Relaxed structures from a DFT study of gaseous Zr(OiPr)4; name: tetraisopropoxozirconium

They can include metastable forms and fragments. An ion may have rearranged or come apart. Learned potentials proposed many of the starting structures.

The neutral form of Zr(OiPr)4 (12 C, 28 H, 4 O and 1 Zr atoms, singlet), relaxed in ωB97X-D3(BJ):
45
pbc="F F F"
Zr 0.027 -0.394 0.028
C -1.846 3.131 -0.634
C -1.572 1.999 -1.62
C -2.855 1.34 -2.117
O -0.747 1.035 -1.016
H -2.391 2.745 0.244
H -2.452 3.925 -1.1
H -0.9 3.574 -0.285
H -1.026 2.412 -2.49
H -3.498 2.067 -2.639
H -2.622 0.519 -2.811
H -3.42 0.923 -1.267
C 3.979 -0.436 0.661
C 3.263 -0.474 -0.686
C 3.539 0.772 -1.524
O 1.879 -0.613 -0.485
H 3.744 -1.339 1.246
H 5.071 -0.38 0.529
H 3.651 0.444 1.239
H 3.612 -1.362 -1.248
H 4.614 0.876 -1.739
H 2.994 0.72 -2.479
H 3.202 1.672 -0.984
C -2.638 -2.754 -1.832
C -1.618 -3.168 -0.775
C -0.599 -4.168 -1.314
O -0.954 -2.031 -0.286
H -2.126 -2.29 -2.691
H -3.209 -3.624 -2.195
H -3.346 -2.021 -1.416
H -2.157 -3.635 0.072
H -0.047 -3.726 -2.161
H 0.127 -4.435 -0.532
H -1.093 -5.09 -1.662
C -0.99 1.892 3.171
C -0.05 0.69 3.163
C 1.384 1.074 3.517
O -0.078 0.073 1.901
H -2.011 1.581 2.902
H -0.652 2.641 2.437
H -1.021 2.365 4.166
H -0.411 -0.047 3.906
H 1.765 1.816 2.795
H 1.441 1.511 4.527
H 2.039 0.191 3.481

The cation of Zr(OiPr)4 (12 C, 28 H, 4 O and 1 Zr atoms, charge +1, doublet), relaxed in ωB97X-D3(BJ):
45
pbc="F F F"
Zr -0.081 -0.696 0.263
C -0.624 2.591 -1.623
C -1.612 1.435 -1.692
C -2.955 1.757 -1.054
O -1.039 0.299 -1.037
H -0.455 2.886 -0.574
H -1.012 3.466 -2.166
H 0.341 2.308 -2.073
H -1.761 1.145 -2.747
H -3.436 2.6 -1.572
H -3.633 0.891 -1.108
H -2.82 2.033 0.004
C 3.86 -0.509 0.899
C 3.127 -0.597 -0.431
C 3.227 0.676 -1.26
O 1.746 -0.884 -0.189
H 3.74 -1.439 1.474
H 4.936 -0.343 0.733
H 3.471 0.33 1.497
H 3.52 -1.447 -1.015
H 4.277 0.892 -1.51
H 2.663 0.577 -2.199
H 2.827 1.534 -0.694
C -2.747 -3.026 -1.36
C -1.235 -3.404 -1.047
C -0.305 -3.053 -2.194
O -0.994 -2.712 0.106
H -2.813 -1.952 -1.582
H -3.011 -3.62 -2.248
H -3.395 -3.294 -0.517
H -1.264 -4.485 -0.803
H -0.4 -1.989 -2.47
H 0.739 -3.263 -1.917
H -0.554 -3.656 -3.079
C -1.346 1.943 2.974
C -0.371 0.793 3.182
C 1.043 1.253 3.504
O -0.343 -0.014 2.001
H -2.348 1.565 2.722
H -0.997 2.598 2.158
H -1.427 2.549 3.889
H -0.739 0.139 3.991
H 1.43 1.897 2.697
H 1.055 1.833 4.44
H 1.717 0.392 3.625

The anion of Zr(OiPr)4 (12 C, 28 H, 4 O and 1 Zr atoms, charge -1, doublet), relaxed in ωB97X-D3(BJ):
45
pbc="F F F"
Zr 0.539 0.542 -0.62
C -0.815 4.202 -0.342
C -0.853 3.296 -1.578
C -2.238 2.664 -1.752
O 0.134 2.32 -1.488
H -1.002 3.592 0.556
H -1.569 5.007 -0.403
H 0.183 4.66 -0.244
H -0.654 3.929 -2.473
H -3.023 3.432 -1.873
H -2.246 2.01 -2.639
H -2.473 2.048 -0.868
C 2.988 -1.967 -2.358
C 3.367 -0.757 -1.497
C 3.738 -1.192 -0.074
O 2.327 0.166 -1.483
H 2.74 -1.637 -3.38
H 3.81 -2.703 -2.414
H 2.096 -2.449 -1.927
H 4.266 -0.282 -1.951
H 4.594 -1.889 -0.073
H 4 -0.31 0.533
H 2.871 -1.687 0.395
C -1.42 -2.896 -1.322
C -0.846 -2.315 -0.024
C -0.371 -3.428 0.916
O 0.202 -1.45 -0.301
H -0.638 -3.461 -1.857
H -2.274 -3.569 -1.128
H -1.756 -2.079 -1.979
H -1.67 -1.769 0.488
H 0.438 -4.003 0.435
H 0.029 -2.99 1.845
H -1.19 -4.121 1.179
C -2.457 0.562 2.528
C -0.952 0.499 2.244
C -0.162 1.312 3.276
O -0.693 0.959 0.961
H -3.005 -0.034 1.781
H -2.808 1.606 2.454
H -2.701 0.177 3.534
H -0.634 -0.563 2.343
H -0.457 2.374 3.223
H -0.333 0.948 4.305
H 0.916 1.249 3.053
